Relaxed point defects in TaON (C2/m)

Each is one defect in a periodic cell, named by the atoms that it adds and removes. Nearby atoms may have rearranged, and its site needn't be the most stable one. Unless it was free, the lattice is the bulk crystal's, which may come from another functional.

One interstitial Li atom (LiN24O24Ta24, charge -1), loosely relaxed in r2SCAN:
73
Lattice="4.4983 -5.7859 6.3982 4.4983 5.7859 6.3982 -8.564 -5.7859 6.416" pbc="T T T"
O 0.784 0.118 3.181
Ta 0.855 -0.006 5.048
O 3.177 -0.015 5.042
Ta -2.942 -3.859 5.065
Ta 0.819 -3.875 5.133
O 3.141 -3.869 5.094
O -3.371 -1.929 5.059
O 3.156 3.855 5.145
N 1.438 -1.924 5.427
N 1.442 1.912 5.449
N -5.079 -3.855 5.471
N -1.054 -3.847 5.517
N -1.03 0.021 5.479
N 1.019 -3.857 7.322
N -3.013 -3.845 7.296
N 3.514 -1.995 7.292
N 3.519 1.902 7.282
N -5.4 -5.798 7.395
N 3.495 -5.621 7.441
N 1.07 -0.01 7.357
Ta -7.601 -5.839 7.456
Ta 1.603 -5.777 7.626
Ta 1.625 -1.918 7.62
Ta 1.638 1.906 7.634
Ta -4.884 -3.875 7.659
Ta -1.119 -3.86 7.734
O -0.675 -1.935 7.717
Ta -1.111 -0.006 7.716
Ta 5.417 1.913 7.715
O -0.721 -5.793 7.75
Li 3.983 -4.176 9.09
O 1.718 -2.019 9.549
O -4.866 -7.763 9.573
O -1.221 -7.744 9.647
O 1.66 -5.732 9.574
O -4.887 -3.81 9.58
O -1.216 -3.841 9.648
O 5.191 -2.139 9.612
O -1.126 -0.015 9.616
O 1.664 1.947 9.554
O 5.296 1.977 9.621
O 1.186 -0.013 11.435
Ta -4.982 -7.746 11.478
Ta 1.557 -5.796 11.498
Ta -4.976 -3.871 11.49
O 1.123 -3.87 11.491
Ta 1.558 -1.946 11.466
Ta 5.321 -1.931 11.533
Ta -1.188 -7.702 11.562
Ta -1.19 -3.887 11.57
Ta -1.146 -0.006 11.553
N -3.033 0.019 11.722
Ta 8.073 -0.015 11.667
N -0.617 -5.796 11.844
N 5.823 -0.014 11.778
N -3.076 -7.7 11.928
N -3.074 -3.886 11.925
N 3.452 -1.974 11.918
N -0.578 -1.946 11.867
N 1.483 -5.801 13.717
N 1.5 -1.948 13.688
N 5.537 -1.937 13.733
N -0.998 -7.714 13.764
N -0.996 -3.875 13.766
O -2.751 -9.661 14.074
Ta -3.128 -7.719 14.096
O 3.824 -3.867 14.127
O -2.748 -1.939 14.101
Ta -0.364 -1.936 14.053
Ta 3.396 -1.946 14.13
O -2.749 -5.803 14.211
Ta -0.396 -5.794 14.177
O -0.417 -5.8 16.022

One interstitial Li atom (LiN48O48Ta48, charge +1), relaxed in r2SCAN:
145
Lattice="13.0623 0 -0.0177 2.0328 11.5718 -6.4071 -2.0328 11.5718 6.4071" pbc="T T T"
N 5.11 11.56 -5.46
N 14.103 11.566 -5.548
Ta 5.707 9.63 -5.163
Ta 12.232 11.567 -5.169
Ta 5.708 13.464 -5.195
O 3.368 9.64 -5.059
Ta 9.481 9.64 -5.089
Ta 2.939 11.569 -5.08
O 9.901 11.568 -5.069
O 3.35 13.5 -5.084
Ta 9.484 13.493 -5.084
O 12.258 7.709 -3.259
O 5.73 9.636 -3.254
O 12.259 11.572 -3.26
Li 5.07 15.431 -3.266
O 12.253 15.428 -3.26
O 9.367 5.782 -3.173
O 2.838 7.707 -3.166
O 9.368 9.642 -3.177
O 2.841 11.582 -3.167
O 9.367 13.502 -3.173
O 5.68 13.601 -3.249
O 3.042 15.429 -3.169
O 5.679 17.255 -3.249
O 9.366 17.355 -3.173
Ta 12.133 3.856 -1.352
O 11.724 5.783 -1.359
O 5.191 7.707 -1.36
O 11.726 9.641 -1.367
O 5.207 11.567 -1.381
O 11.726 13.499 -1.364
O 5.232 15.429 -1.355
O 11.725 17.358 -1.364
O 5.207 19.29 -1.381
O 5.188 3.856 -1.336
Ta 5.621 5.782 -1.336
Ta 9.392 5.788 -1.261
Ta 2.854 7.725 -1.262
Ta 12.144 7.715 -1.347
Ta 5.622 9.624 -1.341
Ta 9.393 9.643 -1.267
Ta 2.857 11.575 -1.259
Ta 12.148 11.568 -1.349
Ta 5.632 13.461 -1.287
Ta 9.406 13.496 -1.264
Ta 12.14 15.428 -1.349
Ta 5.633 17.396 -1.287
Ta 9.407 17.361 -1.264
Ta 2.858 19.282 -1.259
Ta 12.148 19.289 -1.348
Ta 2.865 3.856 -1.247
Ta 2.858 15.429 -1.233
N 9.988 3.857 -0.957
N 9.985 7.714 -0.959
N 3.455 9.646 -0.954
N 9.99 11.57 -0.959
N 9.992 15.428 -0.956
N 9.99 19.287 -0.958
N 3.455 21.211 -0.954
N 3.449 1.928 -0.937
N 7.518 1.931 -0.887
N 0.987 3.856 -0.866
N 3.45 5.785 -0.937
N 7.518 5.781 -0.887
N 0.987 7.722 -0.88
N 7.521 9.639 -0.89
N 0.989 11.572 -0.879
N 3.459 13.501 -0.943
N 7.53 13.481 -0.89
N 0.99 15.428 -0.901
N 3.458 17.356 -0.943
N 7.53 17.374 -0.89
N 0.989 19.284 -0.88
N 7.521 21.217 -0.89
N 5.545 1.898 0.876
N 9.599 1.927 0.932
N 12.056 3.857 0.878
N 5.545 5.817 0.876
N 9.599 5.787 0.933
N 3.077 7.725 0.947
N 12.07 7.721 0.86
N 9.608 9.644 0.93
N 5.544 9.651 0.862
N 3.079 11.576 0.939
N 12.076 11.572 0.859
N 5.549 13.5 0.863
N 9.611 13.501 0.933
N 3.076 15.429 0.93
N 12.081 15.429 0.86
N 5.549 17.359 0.863
N 9.611 17.357 0.933
N 3.079 19.281 0.939
N 12.076 19.286 0.86
N 5.544 21.207 0.862
N 9.608 21.214 0.93
N 3.089 3.857 0.99
Ta 10.175 3.857 1.241
Ta 3.675 5.822 1.212
Ta 10.199 7.718 1.238
Ta 3.674 9.655 1.244
Ta 10.205 11.568 1.238
Ta 3.669 13.498 1.246
Ta 10.207 15.429 1.236
Ta 3.669 17.359 1.246
Ta 10.205 19.289 1.238
Ta 0.884 3.857 1.281
O 7.859 3.857 1.335
O 1.315 5.785 1.322
Ta 7.451 5.792 1.323
Ta 0.906 7.717 1.327
O 7.868 7.718 1.338
O 1.335 9.646 1.348
Ta 7.448 9.646 1.319
Ta 0.914 11.572 1.326
O 7.871 11.574 1.338
O 1.34 13.504 1.348
Ta 7.462 13.5 1.327
Ta 0.913 15.429 1.335
O 7.874 15.429 1.333
O 1.341 17.354 1.347
Ta 7.462 17.358 1.327
Ta 0.914 19.286 1.326
O 7.871 19.284 1.338
O 10.225 7.712 3.147
O 10.226 11.575 3.147
O 10.235 15.429 3.15
O 0.809 7.703 3.24
O 3.698 9.649 3.153
O 7.335 9.645 3.23
O 0.804 11.578 3.241
O 3.692 13.51 3.156
O 7.335 13.504 3.234
O 3.692 17.346 3.156
O 0.812 15.429 3.256
O 9.693 9.644 5.041
O 3.158 11.578 5.047
O 9.691 13.502 5.047
Ta 7.36 9.642 5.14
Ta 3.589 9.661 5.066
Ta 0.821 11.56 5.146
Ta 10.112 11.57 5.059
Ta 3.588 13.502 5.071
Ta 7.359 13.497 5.146
N 7.952 11.571 5.448
N -1.046 11.562 5.528
